Relaxed structures: Fm-3m SrF2(111) on P-421m BaS3(101)

4 cells of SrF2(111) on 1 of BaS3(101), with [1-21] along [010]; the film is strained by −1.6% and −2.9% in the plane and +2.2% along its normal. The learned potential PET-MAD placed the film on the substrate, for up to three pairs of terminations. DFT then relaxed up to 6 Å on each side of the interface, with the rest of the substrate held and the rest of the film rigid, and the same atoms of each slab alone.

The interface (12 Ba, 48 F, 36 S and 24 Sr atoms), relaxed in r2SCAN+rVV10:
120
Lattice="6.8689 0 0 0 8.0323 0 0 0 56" pbc="T T F"
S 4.629 2.552 7.213
Ba 3.442 7.825 8.046
S 2.286 4.747 8.48
S 0.056 7.42 8.512
S 5.658 5.816 8.791
S 3.501 3.094 8.859
Ba 6.809 2.901 9.54
S 1.192 7.954 10.173
S 4.672 0.553 10.866
Ba 3.422 5.653 11.392
S 2.189 2.691 12.1
S 6.86 5.264 12.126
S 3.411 1.046 12.441
S 5.638 3.614 12.45
Ba 0 0.601 13.17
S 1.231 5.719 13.726
S 4.665 6.453 14.394
Ba 3.434 3.538 14.95
S 2.204 0.525 15.67
S 0 3.091 15.689
S 5.638 1.456 16.011
S 3.434 6.923 15.992
Ba 0 6.475 16.731
S 1.231 3.561 17.287
S 4.665 4.294 17.954
Ba 3.434 1.38 18.511
S 0 0.932 19.249
S 2.204 6.399 19.23
S 3.434 4.765 19.553
S 5.638 7.33 19.572
Ba 0 4.317 20.291
S 1.231 1.403 20.848
S 4.665 2.136 21.515
Ba 3.434 7.254 22.072
S 2.19 4.234 22.807
S 6.84 6.807 22.778
S 3.424 2.59 23.115
S 5.621 5.159 23.118
Ba 6.845 2.193 23.895
S 1.231 7.288 24.356
S 4.609 7.952 25.088
Ba 3.414 4.97 25.637
S 2.203 2.061 26.441
S 0.031 4.721 26.375
S 3.456 0.449 26.743
S 5.664 3.114 26.856
Ba 6.864 0.017 27.229
S 1.302 5.278 27.92
F 6.364 0.007 29.804
F 2.896 1.936 30.084
F 2.979 6.021 30.095
F 6.317 3.949 30.216
Sr 0.633 2.009 30.939
Sr 4.045 3.961 30.863
Sr 0.637 5.941 30.886
Sr 4.036 8.006 30.921
F 5.205 1.917 31.792
F 1.781 3.98 31.805
F 5.224 6.04 31.769
F 1.709 7.985 31.77
F 0.634 1.968 33.416
F 4.077 3.971 33.382
F 0.635 5.971 33.415
F 4.044 7.986 33.408
Sr 5.2 1.963 34.29
Sr 1.776 3.973 34.296
Sr 5.205 5.976 34.275
Sr 1.76 7.981 34.29
F 2.905 1.96 35.16
F 6.34 3.968 35.16
F 2.905 5.976 35.16
F 6.34 7.984 35.16
F 5.209 1.962 36.813
F 1.775 3.97 36.813
F 5.209 5.978 36.813
F 1.775 7.986 36.813
Sr 2.912 1.962 37.69
Sr 6.346 3.97 37.69
Sr 2.912 5.978 37.69
Sr 6.346 7.986 37.69
F 0.616 1.96 38.566
F 4.05 3.968 38.566
F 0.616 5.976 38.566
F 4.05 7.984 38.566
F 2.92 1.962 40.219
F 6.354 3.97 40.219
F 2.92 5.978 40.219
F 6.354 7.986 40.219
Sr 0.622 1.962 41.095
Sr 4.057 3.97 41.095
Sr 0.622 5.978 41.095
Sr 4.057 7.986 41.095
F 5.195 1.96 41.971
F 1.761 3.968 41.971
F 5.195 5.976 41.971
F 1.761 7.984 41.971
F 0.63 1.962 43.624
F 4.064 3.97 43.624
F 0.63 5.978 43.624
F 4.064 7.986 43.624
Sr 5.202 1.962 44.503
Sr 1.768 3.97 44.503
Sr 5.202 5.978 44.503
Sr 1.768 7.986 44.503
F 2.905 1.961 45.385
F 6.339 3.969 45.385
F 2.905 5.977 45.385
F 6.339 7.985 45.385
F 5.208 1.96 47.005
F 1.774 3.968 47.005
F 5.208 5.976 47.005
F 1.774 7.984 47.005
Sr 2.913 1.959 47.89
Sr 6.347 3.967 47.89
Sr 2.913 5.976 47.89
Sr 6.347 7.984 47.89
F 0.618 1.959 48.762
F 4.053 3.968 48.762
F 0.618 5.976 48.762
F 4.053 7.984 48.762

The strained slab of Fm-3m SrF2(111) alone (48 F and 24 Sr atoms), relaxed in r2SCAN+rVV10:
72
Lattice="6.8689 0 0 0 8.0323 0 0 0 32" pbc="T T F"
F 2.903 1.939 6.629
F 6.337 3.947 6.629
F 2.903 5.955 6.629
F 6.337 7.963 6.629
Sr 0.608 1.94 7.501
Sr 4.043 3.948 7.501
Sr 0.608 5.956 7.501
Sr 4.043 7.964 7.501
F 5.183 1.94 8.387
F 1.748 3.948 8.387
F 5.183 5.956 8.387
F 1.748 7.964 8.387
F 0.619 1.941 10.007
F 4.053 3.949 10.007
F 0.619 5.957 10.007
F 4.053 7.965 10.007
Sr 5.19 1.942 10.889
Sr 1.756 3.95 10.889
Sr 5.19 5.958 10.889
Sr 1.756 7.966 10.889
F 2.893 1.942 11.769
F 6.327 3.95 11.769
F 2.893 5.958 11.769
F 6.327 7.966 11.769
F 5.196 1.943 13.423
F 1.762 3.951 13.423
F 5.196 5.96 13.423
F 1.762 7.968 13.423
Sr 2.899 1.943 14.299
Sr 6.334 3.951 14.299
Sr 2.899 5.959 14.299
Sr 6.334 7.968 14.299
F 0.603 1.942 15.175
F 4.038 3.95 15.175
F 0.603 5.958 15.175
F 4.038 7.966 15.175
F 2.907 1.943 16.828
F 6.341 3.951 16.828
F 2.907 5.96 16.828
F 6.341 7.968 16.828
Sr 0.61 1.943 17.704
Sr 4.044 3.951 17.704
Sr 0.61 5.959 17.704
Sr 4.044 7.968 17.704
F 5.182 1.942 18.58
F 1.748 3.95 18.58
F 5.182 5.958 18.58
F 1.748 7.966 18.58
F 0.617 1.943 20.234
F 4.052 3.951 20.234
F 0.617 5.96 20.234
F 4.052 7.968 20.234
Sr 5.189 1.943 21.113
Sr 1.755 3.951 21.113
Sr 5.189 5.959 21.113
Sr 1.755 7.968 21.113
F 2.892 1.942 21.994
F 6.326 3.95 21.994
F 2.892 5.958 21.994
F 6.326 7.967 21.994
F 5.195 1.941 23.614
F 1.761 3.95 23.614
F 5.195 5.957 23.614
F 1.761 7.966 23.614
Sr 2.9 1.941 24.5
Sr 6.335 3.949 24.5
Sr 2.9 5.957 24.5
Sr 6.335 7.965 24.5
F 0.606 1.941 25.371
F 4.04 3.949 25.371
F 0.606 5.957 25.371
F 4.04 7.965 25.371
